Relaxed structures from a DFT study of Ta(NMe2)5 adsorbed on chlorinated rutile TiO2(110), with 2.6 terminal Cl and 2.6 bridging Cl per nm²

They can include metastable forms and reference structures, such as a clean host or a free molecule. Learned potentials proposed many of the starting structures, and made any amorphous part.

A slab (C10Cl6H42N5O75TaTi36), relaxed in r2SCAN+rVV10 with the first 54 atoms held:
175
Lattice="10.9719 0 0 3.3121 10.4601 0 0 0 35" pbc="T T F"
H 0.694 0.504 5
H 3.074 2.247 5
H 5.455 3.991 5
H 7.835 5.734 5
H 10.216 7.477 5
H 12.597 9.221 5
H 6.2 1.511 5.433
O 2.484 1.582 5.391
O 4.865 3.325 5.391
H 8.581 3.255 5.433
H 10.962 4.998 5.433
O 7.245 5.068 5.391
H 2.371 6.741 5.433
O 9.626 6.812 5.391
H 4.751 8.485 5.433
O 12.007 8.555 5.391
H 7.132 10.228 5.433
O 3.415 10.299 5.391
O 6.676 0.872 6.001
O 9.057 2.615 6.001
O 11.438 4.358 6.001
O 2.846 6.102 6.001
O 5.227 7.845 6.001
O 7.608 9.588 6.001
Ti 0 0 7.27
Ti 5.486 0 7.27
O 9.032 0.152 7.27
O 4.321 1.591 7.27
Ti 2.381 1.743 7.27
Ti 7.867 1.743 7.27
O 11.413 1.895 7.27
O 6.701 3.335 7.27
Ti 4.761 3.487 7.27
Ti 10.247 3.487 7.27
O 2.821 3.639 7.27
O 9.082 5.078 7.27
Ti 1.656 5.23 7.27
Ti 7.142 5.23 7.27
O 5.202 5.382 7.27
O 11.463 6.821 7.27
Ti 4.037 6.973 7.27
Ti 9.523 6.973 7.27
O 7.583 7.125 7.27
O 2.871 8.565 7.27
Ti 6.417 8.717 7.27
Ti 11.903 8.717 7.27
O 9.963 8.869 7.27
O 5.252 10.308 7.27
O 6.676 0.872 8.538
O 9.057 2.615 8.538
O 11.438 4.358 8.538
O 2.846 6.102 8.538
O 5.227 7.845 8.538
O 7.608 9.588 8.538
O 0.033 0.002 9.277
O 2.419 1.744 9.312
O 4.761 3.453 9.307
O 7.164 5.217 9.287
O 9.547 6.971 9.3
O 11.905 8.697 9.287
Ti 5.905 4.308 10.45
Ti 13.109 9.575 10.366
O 8.629 0.709 10.526
Ti 1.294 0.922 10.492
Ti 6.695 0.851 10.549
O 10.999 2.45 10.537
Ti 9.071 2.618 10.534
O 7.136 2.751 10.549
O 2.42 4.203 10.544
O 9.504 4.491 10.545
O 4.801 5.946 10.527
Ti 2.86 6.097 10.538
Ti 8.357 6.107 10.479
O 11.895 6.249 10.538
O 7.181 7.686 10.536
O 3.298 7.993 10.531
O 9.565 9.435 10.547
Ti 7.613 9.584 10.512
O 5.688 9.73 10.545
O 4.764 1.007 10.579
Ti 11.467 4.342 10.57
Ti 5.236 7.833 10.644
Ti 10.677 7.783 10.605
Ti 3.601 2.617 10.735
O 4.801 3.5 11.849
O 7.16 5.221 11.781
O 9.536 6.961 11.835
O 11.927 8.733 11.815
O 14.275 10.437 11.783
O 2.383 1.718 11.856
O 11.469 4.355 12.49
O 2.864 6.106 12.496
O 7.609 9.558 12.511
O 6.722 0.868 12.581
O 9.066 2.584 12.564
O 5.228 7.837 12.551
Ti 7.157 5.224 13.55
Ti 3.332 10.452 13.548
Ti 11.9 8.732 13.618
Ti 7.889 1.752 13.683
O 11.414 1.856 13.824
Ti 10.407 3.565 13.832
O 9.081 5.061 13.811
O 5.259 5.393 13.806
Ti 3.936 6.897 13.809
O 7.586 7.079 13.85
Ti 6.485 8.723 13.817
O 5.22 10.266 13.825
O 9.064 0.144 13.894
O 4.342 1.597 13.874
O 6.749 3.346 13.855
O 2.855 3.59 13.871
Ti 1.702 5.219 13.934
O 11.492 6.862 13.86
O 2.864 8.583 13.894
O 9.994 8.858 13.856
Ti 8.697 10.378 13.867
Ti 2.392 1.708 14.028
Ti 4.784 3.506 14.019
Ti 9.562 6.932 13.974
O 11.472 4.374 15.009
O 2.874 6.075 15.018
O 7.594 9.557 15.001
Cl 6.657 0.829 15.642
Cl 9.128 2.652 15.658
Cl 5.245 7.815 15.687
H 11.737 9.086 15.989
Cl 4.881 3.7 16.248
Cl 9.533 6.86 16.237
Cl 2.249 1.576 16.254
H 12.433 7.498 16.45
C 12.361 8.543 16.744
H 13.362 8.997 16.694
H 1.863 4.531 17.085
H 9.417 9.478 17.533
H 3.196 6.352 17.551
H 11.203 4.385 17.753
H 8.107 0.305 17.852
H 7.768 8.951 17.88
C 12.238 4.617 17.998
N 11.785 8.681 18.049
H 8.495 4.471 18.153
H 8.031 6.169 18.331
C 8.701 9.319 18.333
C 11.899 10.048 18.53
N 12.357 5.944 18.569
C 2.786 6.345 18.57
H 12.957 10.338 18.614
H 1.646 3.853 18.693
H 8.47 10.287 18.801
C 8.426 5.308 18.864
H 2.913 7.337 19.006
H 3.388 5.629 19.147
Ta 10.929 7.242 19.218
N 9.223 8.383 19.306
N 9.707 5.604 19.463
H 11.435 10.157 19.511
H 7.701 5.01 19.637
H 10.157 3.556 19.758
H 7.294 7.761 19.925
C 10.127 4.507 20.31
C 8.234 8.149 20.343
H 11.119 4.683 20.726
H 7.989 9.091 20.855
N 11.625 7.598 21.038
H 9.42 4.374 21.143
H 2.008 5.988 21.088
H 8.599 7.435 21.082
H 10.44 9.302 21.391
C 12.648 6.815 21.711
C 11.213 8.712 21.878
H 2.548 7.438 21.952
H 12.066 9.367 22.099
H 12.264 6.408 22.656
H 10.819 8.349 22.837

A slab (C10Cl6H42N5O75TaTi36), relaxed in r2SCAN+rVV10 with the first 54 atoms held:
175
Lattice="10.9719 0 0 3.3121 10.4601 0 0 0 35" pbc="T T F"
H 0.694 0.504 5
H 3.074 2.247 5
H 5.455 3.991 5
H 7.835 5.734 5
H 10.216 7.477 5
H 12.597 9.221 5
H 6.2 1.511 5.433
O 2.484 1.582 5.391
O 4.865 3.325 5.391
H 8.581 3.255 5.433
H 10.962 4.998 5.433
O 7.245 5.068 5.391
H 2.371 6.741 5.433
O 9.626 6.812 5.391
H 4.751 8.485 5.433
O 12.007 8.555 5.391
H 7.132 10.228 5.433
O 3.415 10.299 5.391
O 6.676 0.872 6.001
O 9.057 2.615 6.001
O 11.438 4.358 6.001
O 2.846 6.102 6.001
O 5.227 7.845 6.001
O 7.608 9.588 6.001
Ti 0 0 7.27
Ti 5.486 0 7.27
O 9.032 0.152 7.27
O 4.321 1.591 7.27
Ti 2.381 1.743 7.27
Ti 7.867 1.743 7.27
O 11.413 1.895 7.27
O 6.701 3.335 7.27
Ti 4.761 3.487 7.27
Ti 10.247 3.487 7.27
O 2.821 3.639 7.27
O 9.082 5.078 7.27
Ti 1.656 5.23 7.27
Ti 7.142 5.23 7.27
O 5.202 5.382 7.27
O 11.463 6.821 7.27
Ti 4.037 6.973 7.27
Ti 9.523 6.973 7.27
O 7.583 7.125 7.27
O 2.871 8.565 7.27
Ti 6.417 8.717 7.27
Ti 11.903 8.717 7.27
O 9.963 8.869 7.27
O 5.252 10.308 7.27
O 6.676 0.872 8.538
O 9.057 2.615 8.538
O 11.438 4.358 8.538
O 2.846 6.102 8.538
O 5.227 7.845 8.538
O 7.608 9.588 8.538
O 0.033 0.002 9.277
O 2.418 1.744 9.313
O 4.76 3.452 9.307
O 7.164 5.217 9.288
O 9.547 6.971 9.301
O 11.904 8.697 9.288
Ti 13.109 9.576 10.367
O 8.629 0.71 10.526
Ti 1.294 0.922 10.493
Ti 6.693 0.852 10.547
O 10.999 2.451 10.537
Ti 9.07 2.617 10.533
O 7.136 2.751 10.548
O 2.42 4.204 10.545
Ti 5.903 4.308 10.451
O 9.504 4.491 10.545
O 4.8 5.947 10.528
Ti 2.859 6.098 10.537
Ti 8.356 6.106 10.478
O 11.894 6.249 10.538
O 7.181 7.686 10.537
O 3.298 7.993 10.531
O 9.565 9.435 10.547
Ti 7.612 9.583 10.511
O 5.687 9.73 10.545
O 4.764 1.007 10.579
Ti 11.466 4.341 10.568
Ti 5.235 7.833 10.644
Ti 10.678 7.784 10.603
Ti 3.599 2.617 10.735
O 4.8 3.501 11.85
O 7.159 5.221 11.781
O 9.536 6.962 11.837
O 11.927 8.733 11.816
O 14.274 10.437 11.784
O 2.382 1.718 11.857
O 11.469 4.356 12.489
O 2.863 6.107 12.497
O 7.608 9.559 12.51
O 6.722 0.868 12.58
O 9.065 2.583 12.563
O 5.225 7.837 12.551
Ti 7.156 5.225 13.55
Ti 3.331 10.452 13.549
Ti 11.899 8.733 13.619
Ti 7.887 1.753 13.683
O 11.414 1.857 13.824
Ti 10.405 3.565 13.828
O 9.079 5.06 13.807
O 5.257 5.393 13.807
Ti 3.934 6.897 13.811
O 7.584 7.079 13.847
Ti 6.484 8.722 13.816
O 5.219 10.265 13.825
O 9.063 0.145 13.895
O 4.341 1.597 13.874
O 6.748 3.346 13.856
O 2.854 3.59 13.872
Ti 1.702 5.218 13.935
O 11.491 6.863 13.861
O 2.862 8.585 13.9
O 9.992 8.859 13.856
Ti 8.695 10.378 13.865
Ti 2.392 1.707 14.027
Ti 4.784 3.507 14.021
Ti 9.563 6.931 13.96
O 11.47 4.375 15.007
O 2.872 6.075 15.02
O 7.593 9.558 15
Cl 6.656 0.832 15.641
Cl 9.128 2.653 15.657
Cl 5.245 7.815 15.689
H 11.718 9.092 15.999
Cl 9.519 6.85 16.231
Cl 2.252 1.571 16.253
Cl 4.879 3.702 16.25
H 12.368 7.483 16.454
C 12.301 8.523 16.766
H 13.311 8.96 16.764
H 1.761 4.464 17.114
H 9.326 9.485 17.476
H 3.075 6.296 17.616
H 11.069 4.338 17.704
H 7.657 8.987 17.763
H 8.048 0.279 17.883
H 8.29 4.466 18.011
C 12.094 4.562 17.996
N 11.677 8.646 18.052
H 7.85 6.171 18.189
C 8.582 9.328 18.25
N 12.197 5.892 18.563
C 2.627 6.284 18.619
C 11.799 10 18.566
H 1.461 3.8 18.714
C 8.221 5.301 18.725
H 8.356 10.292 18.728
H 12.857 10.267 18.698
H 2.744 7.272 19.067
H 3.203 5.56 19.212
Ta 10.746 7.197 19.154
N 9.056 8.364 19.221
N 9.494 5.571 19.352
H 7.476 5.011 19.481
H 11.297 10.098 19.528
H 9.9 3.514 19.644
H 7.097 7.77 19.766
C 9.874 4.462 20.202
C 8.03 8.131 20.222
H 10.858 4.617 20.643
H 7.787 9.067 20.744
H 9.145 4.337 21.016
H 8.358 7.395 20.957
N 11.374 7.519 21.005
H 12.702 5.887 21.087
H 10.208 9.24 21.336
C 12.351 6.706 21.711
C 10.944 8.623 21.847
H 13.218 7.311 22.01
H 11.798 9.255 22.124
H 11.913 6.285 22.626
H 10.496 8.25 22.778

A slab (C10Cl6H42N5O75TaTi36), relaxed in r2SCAN+rVV10 with the first 54 atoms held:
175
Lattice="10.9719 0 0 3.3121 10.4601 0 0 0 35" pbc="T T F"
H 0.694 0.504 5
H 3.074 2.247 5
H 5.455 3.991 5
H 7.835 5.734 5
H 10.216 7.477 5
H 12.597 9.221 5
H 6.2 1.511 5.433
O 2.484 1.582 5.391
O 4.865 3.325 5.391
H 8.581 3.255 5.433
H 10.962 4.998 5.433
O 7.245 5.068 5.391
H 2.371 6.741 5.433
O 9.626 6.812 5.391
H 4.751 8.485 5.433
O 12.007 8.555 5.391
H 7.132 10.228 5.433
O 3.415 10.299 5.391
O 6.676 0.872 6.001
O 9.057 2.615 6.001
O 11.438 4.358 6.001
O 2.846 6.102 6.001
O 5.227 7.845 6.001
O 7.608 9.588 6.001
Ti 0 0 7.27
Ti 5.486 0 7.27
O 9.032 0.152 7.27
O 4.321 1.591 7.27
Ti 2.381 1.743 7.27
Ti 7.867 1.743 7.27
O 11.413 1.895 7.27
O 6.701 3.335 7.27
Ti 4.761 3.487 7.27
Ti 10.247 3.487 7.27
O 2.821 3.639 7.27
O 9.082 5.078 7.27
Ti 1.656 5.23 7.27
Ti 7.142 5.23 7.27
O 5.202 5.382 7.27
O 11.463 6.821 7.27
Ti 4.037 6.973 7.27
Ti 9.523 6.973 7.27
O 7.583 7.125 7.27
O 2.871 8.565 7.27
Ti 6.417 8.717 7.27
Ti 11.903 8.717 7.27
O 9.963 8.869 7.27
O 5.252 10.308 7.27
O 6.676 0.872 8.538
O 9.057 2.615 8.538
O 11.438 4.358 8.538
O 2.846 6.102 8.538
O 5.227 7.845 8.538
O 7.608 9.588 8.538
O 0.033 0.003 9.277
O 2.418 1.744 9.313
O 4.76 3.453 9.308
O 7.164 5.218 9.289
O 9.545 6.971 9.3
O 11.905 8.699 9.287
Ti 5.907 4.309 10.447
Ti 13.109 9.575 10.363
O 8.628 0.71 10.527
Ti 6.695 0.848 10.547
Ti 1.292 0.926 10.494
O 10.999 2.451 10.538
Ti 9.068 2.62 10.533
O 7.136 2.751 10.549
O 2.419 4.204 10.546
O 9.503 4.491 10.544
O 4.801 5.947 10.528
Ti 2.859 6.097 10.535
Ti 8.357 6.111 10.486
O 11.895 6.249 10.536
O 7.18 7.687 10.537
O 3.298 7.994 10.531
O 9.564 9.436 10.547
Ti 7.609 9.587 10.51
O 5.687 9.731 10.546
O 4.764 1.008 10.58
Ti 11.464 4.343 10.567
Ti 5.235 7.833 10.643
Ti 10.671 7.779 10.606
Ti 3.601 2.619 10.736
O 4.801 3.501 11.849
O 7.16 5.224 11.784
O 9.536 6.963 11.833
O 11.925 8.731 11.815
O 14.275 10.436 11.784
O 2.382 1.719 11.857
O 11.465 4.36 12.487
O 2.862 6.11 12.495
O 7.609 9.559 12.513
O 6.721 0.866 12.582
O 9.064 2.586 12.564
O 5.229 7.839 12.553
Ti 3.329 10.45 13.548
Ti 7.158 5.226 13.552
Ti 11.894 8.734 13.611
Ti 7.886 1.754 13.682
O 11.411 1.857 13.819
Ti 10.404 3.567 13.829
O 9.081 5.066 13.816
O 5.259 5.396 13.806
Ti 3.934 6.899 13.809
Ti 6.481 8.727 13.819
O 5.219 10.268 13.83
O 9.06 0.143 13.896
O 4.338 1.598 13.875
O 6.748 3.349 13.854
O 2.854 3.593 13.865
Ti 1.697 5.226 13.929
O 11.488 6.866 13.871
O 7.589 7.082 13.861
O 2.86 8.584 13.896
O 9.994 8.857 13.877
Ti 8.69 10.386 13.868
Ti 2.385 1.716 14.027
Ti 4.782 3.512 14.016
Ti 9.556 6.935 14.016
O 11.475 4.37 15.005
O 2.871 6.076 15.017
O 7.592 9.562 15.004
Cl 6.654 0.841 15.638
Cl 9.128 2.655 15.656
Cl 5.243 7.816 15.687
H 11.861 9.138 16.107
Cl 4.872 3.703 16.245
Cl 2.236 1.597 16.253
Cl 9.539 6.828 16.266
H 12.663 7.613 16.595
H 13.52 9.17 16.726
C 12.549 8.666 16.846
H 1.768 4.78 16.996
H 9.569 9.367 17.44
H 3.372 6.305 17.62
H 8.077 0.372 17.826
H 11.147 4.708 17.765
C 12.211 4.847 17.951
H 7.938 8.962 17.969
N 12.027 8.833 18.177
C 8.907 9.367 18.3
H 9.683 0.208 18.541
C 11.981 10.245 18.537
H 1.61 4.009 18.561
N 12.479 6.113 18.592
C 2.936 6.356 18.628
H 8.731 10.406 18.613
H 8.641 4.767 18.693
H 8.207 6.465 18.922
H 3.165 7.333 19.052
H 3.443 5.586 19.229
C 8.642 5.598 19.414
Ta 11.178 7.472 19.43
N 9.467 8.583 19.378
H 11.546 10.378 19.529
H 10.491 3.824 19.907
N 9.985 5.888 19.876
H 7.996 5.299 20.252
H 7.567 8.285 20.262
H 13.548 9.078 20.402
C 10.535 4.718 20.543
C 8.583 8.614 20.526
H 11.576 4.881 20.828
H 8.496 9.637 20.919
N 12.002 7.883 21.186
H 8.946 7.97 21.327
C 13.183 8.712 21.359
H 9.958 4.498 21.452
H 3.016 8.142 21.841
H 12.961 9.578 21.997
H 10.629 6.782 22.335
C 11.5 7.421 22.467
H 12.27 6.848 23.001
H 11.218 8.269 23.105

A slab (C10Cl6H42N5O75TaTi36), relaxed in r2SCAN+rVV10 with the first 54 atoms held:
175
Lattice="10.9719 0 0 3.3121 10.4601 0 0 0 35" pbc="T T F"
H 0.694 0.504 5
H 3.074 2.247 5
H 5.455 3.991 5
H 7.835 5.734 5
H 10.216 7.477 5
H 12.597 9.221 5
H 6.2 1.511 5.433
O 2.484 1.582 5.391
O 4.865 3.325 5.391
H 8.581 3.255 5.433
H 10.962 4.998 5.433
O 7.245 5.068 5.391
H 2.371 6.741 5.433
O 9.626 6.812 5.391
H 4.751 8.485 5.433
O 12.007 8.555 5.391
H 7.132 10.228 5.433
O 3.415 10.299 5.391
O 6.676 0.872 6.001
O 9.057 2.615 6.001
O 11.438 4.358 6.001
O 2.846 6.102 6.001
O 5.227 7.845 6.001
O 7.608 9.588 6.001
Ti 0 0 7.27
Ti 5.486 0 7.27
O 9.032 0.152 7.27
O 4.321 1.591 7.27
Ti 2.381 1.743 7.27
Ti 7.867 1.743 7.27
O 11.413 1.895 7.27
O 6.701 3.335 7.27
Ti 4.761 3.487 7.27
Ti 10.247 3.487 7.27
O 2.821 3.639 7.27
O 9.082 5.078 7.27
Ti 1.656 5.23 7.27
Ti 7.142 5.23 7.27
O 5.202 5.382 7.27
O 11.463 6.821 7.27
Ti 4.037 6.973 7.27
Ti 9.523 6.973 7.27
O 7.583 7.125 7.27
O 2.871 8.565 7.27
Ti 6.417 8.717 7.27
Ti 11.903 8.717 7.27
O 9.963 8.869 7.27
O 5.252 10.308 7.27
O 6.676 0.872 8.538
O 9.057 2.615 8.538
O 11.438 4.358 8.538
O 2.846 6.102 8.538
O 5.227 7.845 8.538
O 7.608 9.588 8.538
O 0.033 0.002 9.277
O 2.418 1.744 9.313
O 4.76 3.453 9.308
O 7.164 5.217 9.289
O 9.545 6.97 9.3
O 11.905 8.698 9.287
Ti 5.907 4.309 10.448
Ti 13.109 9.575 10.363
O 8.628 0.709 10.527
Ti 6.695 0.849 10.547
Ti 1.293 0.925 10.494
O 10.999 2.45 10.537
Ti 9.069 2.619 10.533
O 7.136 2.751 10.549
O 2.42 4.204 10.545
O 9.503 4.49 10.544
O 4.801 5.947 10.528
Ti 2.859 6.098 10.536
Ti 8.357 6.109 10.486
O 11.895 6.249 10.536
O 7.18 7.686 10.537
O 3.298 7.994 10.532
O 9.564 9.435 10.547
Ti 7.61 9.586 10.51
O 5.688 9.73 10.546
O 4.764 1.007 10.581
Ti 11.466 4.342 10.567
Ti 5.236 7.832 10.644
Ti 10.671 7.779 10.605
Ti 3.601 2.619 10.736
O 4.801 3.501 11.849
O 7.159 5.223 11.783
O 9.536 6.962 11.834
O 11.925 8.731 11.816
O 14.275 10.435 11.784
O 2.382 1.718 11.857
O 11.467 4.359 12.487
O 2.862 6.109 12.495
O 7.61 9.557 12.513
O 6.721 0.864 12.582
O 9.065 2.584 12.564
O 5.229 7.838 12.553
Ti 3.33 10.449 13.549
Ti 7.158 5.225 13.552
Ti 11.895 8.733 13.611
Ti 7.886 1.753 13.683
O 11.411 1.856 13.819
Ti 10.404 3.565 13.827
O 9.081 5.063 13.812
O 5.259 5.395 13.806
Ti 3.934 6.898 13.81
Ti 6.482 8.725 13.819
O 5.219 10.267 13.829
O 9.061 0.142 13.897
O 4.338 1.597 13.875
O 6.748 3.348 13.854
O 2.854 3.592 13.865
Ti 1.697 5.224 13.929
O 11.489 6.865 13.869
O 7.59 7.08 13.861
O 2.86 8.583 13.897
O 9.994 8.855 13.878
Ti 8.69 10.384 13.868
Ti 2.386 1.714 14.027
Ti 4.782 3.511 14.017
Ti 9.558 6.932 14.011
O 11.475 4.37 15.003
O 2.871 6.075 15.017
O 7.592 9.56 15.004
Cl 6.654 0.84 15.638
Cl 9.128 2.655 15.656
Cl 5.243 7.815 15.688
H 11.853 9.132 16.113
Cl 4.873 3.702 16.245
Cl 2.238 1.594 16.254
Cl 9.542 6.816 16.262
H 12.642 7.599 16.598
H 13.5 9.152 16.762
C 12.525 8.649 16.859
H 1.791 4.756 16.992
H 9.529 9.356 17.426
H 3.355 6.305 17.646
H 11.152 4.666 17.722
H 8.038 0.345 17.837
C 12.209 4.816 17.934
H 7.892 8.937 17.922
N 11.979 8.802 18.181
C 8.855 9.336 18.276
H 9.627 0.172 18.589
H 1.601 3.98 18.552
H 8.597 4.718 18.597
N 12.448 6.082 18.584
C 2.901 6.342 18.647
C 11.924 10.21 18.556
H 8.672 10.369 18.608
H 8.153 6.411 18.846
H 3.11 7.319 19.084
C 8.587 5.538 19.329
H 3.407 5.574 19.25
N 9.4 8.531 19.346
Ta 11.114 7.423 19.404
H 11.465 10.332 19.538
H 10.435 3.764 19.826
N 9.924 5.827 19.811
H 7.934 5.224 20.156
H 7.486 8.218 20.194
H 13.449 9.04 20.442
C 10.468 4.651 20.472
C 8.498 8.539 20.481
H 11.504 4.813 20.774
H 8.408 9.553 20.895
N 11.902 7.817 21.181
H 8.848 7.876 21.272
H 9.878 4.419 21.37
C 13.07 8.656 21.387
H 2.901 8.089 21.877
H 12.826 9.511 22.032
H 10.522 6.684 22.29
C 11.383 7.33 22.445
H 12.15 6.758 22.985
H 11.08 8.166 23.091

A slab (C10Cl6H42N5O75TaTi36, net moment 1.3 μB), relaxed in r2SCAN+rVV10 with the first 54 atoms held:
175
Lattice="10.9719 0 0 3.3121 10.4601 0 0 0 35" pbc="T T F"
H 0.694 0.504 5
H 3.074 2.247 5
H 5.455 3.991 5
H 7.835 5.734 5
H 10.216 7.477 5
H 12.597 9.221 5
H 6.2 1.511 5.433
O 2.484 1.582 5.391
O 4.865 3.325 5.391
H 8.581 3.255 5.433
H 10.962 4.998 5.433
O 7.245 5.068 5.391
H 2.371 6.741 5.433
O 9.626 6.812 5.391
H 4.751 8.485 5.433
O 12.007 8.555 5.391
H 7.132 10.228 5.433
O 3.415 10.299 5.391
O 6.676 0.872 6.001
O 9.057 2.615 6.001
O 11.438 4.358 6.001
O 2.846 6.102 6.001
O 5.227 7.845 6.001
O 7.608 9.588 6.001
Ti 0 0 7.27
Ti 5.486 0 7.27
O 9.032 0.152 7.27
O 4.321 1.591 7.27
Ti 2.381 1.743 7.27
Ti 7.867 1.743 7.27
O 11.413 1.895 7.27
O 6.701 3.335 7.27
Ti 4.761 3.487 7.27
Ti 10.247 3.487 7.27
O 2.821 3.639 7.27
O 9.082 5.078 7.27
Ti 1.656 5.23 7.27
Ti 7.142 5.23 7.27
O 5.202 5.382 7.27
O 11.463 6.821 7.27
Ti 4.037 6.973 7.27
Ti 9.523 6.973 7.27
O 7.583 7.125 7.27
O 2.871 8.565 7.27
Ti 6.417 8.717 7.27
Ti 11.903 8.717 7.27
O 9.963 8.869 7.27
O 5.252 10.308 7.27
O 6.676 0.872 8.538
O 9.057 2.615 8.538
O 11.438 4.358 8.538
O 2.846 6.102 8.538
O 5.227 7.845 8.538
O 7.608 9.588 8.538
O 0.036 0.004 9.283
O 2.421 1.746 9.32
O 4.759 3.452 9.315
O 7.164 5.218 9.296
O 9.546 6.971 9.309
O 11.9 8.695 9.296
Ti 13.115 9.581 10.37
O 8.63 0.71 10.527
Ti 1.294 0.923 10.494
Ti 6.692 0.855 10.534
O 11.001 2.451 10.54
Ti 9.072 2.615 10.519
O 2.421 4.204 10.548
Ti 5.898 4.303 10.462
O 9.504 4.494 10.548
O 4.801 5.946 10.53
Ti 2.861 6.097 10.527
Ti 8.347 6.095 10.472
O 11.893 6.251 10.539
O 7.183 7.684 10.54
O 3.298 7.994 10.531
O 9.566 9.433 10.55
Ti 7.614 9.581 10.498
O 5.688 9.73 10.547
O 4.764 1.007 10.582
O 7.137 2.752 10.551
Ti 11.467 4.343 10.556
Ti 5.236 7.834 10.632
Ti 10.685 7.791 10.584
Ti 3.598 2.615 10.735
O 7.161 5.222 11.789
O 11.931 8.733 11.817
O 14.274 10.437 11.787
O 2.384 1.717 11.864
O 4.8 3.501 11.858
O 9.542 6.965 11.855
O 11.47 4.358 12.489
O 2.864 6.108 12.498
O 7.61 9.557 12.51
O 6.723 0.872 12.583
O 9.066 2.586 12.567
O 5.225 7.837 12.553
Ti 7.155 5.227 13.557
Ti 11.901 8.742 13.613
Ti 3.335 10.453 13.552
Ti 7.887 1.755 13.679
O 11.418 1.857 13.828
Ti 10.41 3.567 13.819
O 9.081 5.063 13.814
O 5.258 5.393 13.812
Ti 3.933 6.901 13.802
Ti 6.486 8.721 13.809
O 5.221 10.265 13.823
O 9.065 0.147 13.897
O 4.345 1.6 13.876
O 6.748 3.349 13.866
O 2.856 3.59 13.879
Ti 1.705 5.219 13.938
Ti 9.572 6.932 13.883
O 11.493 6.867 13.858
O 7.587 7.08 13.851
O 2.864 8.588 13.905
O 9.998 8.863 13.852
Ti 8.694 10.379 13.86
Ti 2.395 1.706 14.021
Ti 4.785 3.509 14.021
O 11.47 4.376 15.005
O 2.871 6.08 15.021
O 7.594 9.56 14.997
Cl 6.656 0.829 15.647
Cl 9.134 2.648 15.661
Cl 5.247 7.816 15.693
H 11.762 9.184 16.002
Cl 9.534 6.871 16.23
Cl 2.261 1.553 16.254
Cl 4.879 3.707 16.26
H 12.349 7.536 16.415
C 12.281 8.564 16.766
H 13.299 8.972 16.851
H 1.595 4.262 17.171
H 9.135 9.523 17.44
H 10.86 4.234 17.628
H 2.914 6.103 17.611
H 7.484 8.926 17.617
H 8.042 4.41 17.761
H 8.051 0.29 17.899
H 7.637 6.13 17.869
C 11.866 4.442 17.989
N 11.577 8.646 18.02
C 8.364 9.29 18.167
C 7.962 5.268 18.445
N 11.977 5.806 18.47
C 2.418 6.157 18.589
C 11.694 9.974 18.6
H 8.061 10.216 18.678
H 12.115 3.721 18.784
Ta 10.555 7.17 18.939
H 12.741 10.191 18.86
H 2.543 7.161 18.995
N 9.217 5.517 19.111
N 8.838 8.31 19.123
H 7.185 5.013 19.18
H 2.937 5.447 19.249
H 11.091 10.061 19.503
H 9.46 3.477 19.573
H 6.897 7.63 19.618
C 9.505 4.464 20.057
C 7.803 8.027 20.097
H 10.491 4.585 20.5
H 7.507 8.948 20.618
H 8.146 7.3 20.834
N 11.063 7.404 20.847
H 8.755 4.459 20.861
H 12.355 5.745 20.961
H 9.943 9.157 21.18
C 11.998 6.564 21.578
C 10.637 8.502 21.701
H 12.865 7.149 21.917
H 11.502 9.094 22.028
H 11.519 6.146 22.474
H 10.142 8.121 22.605
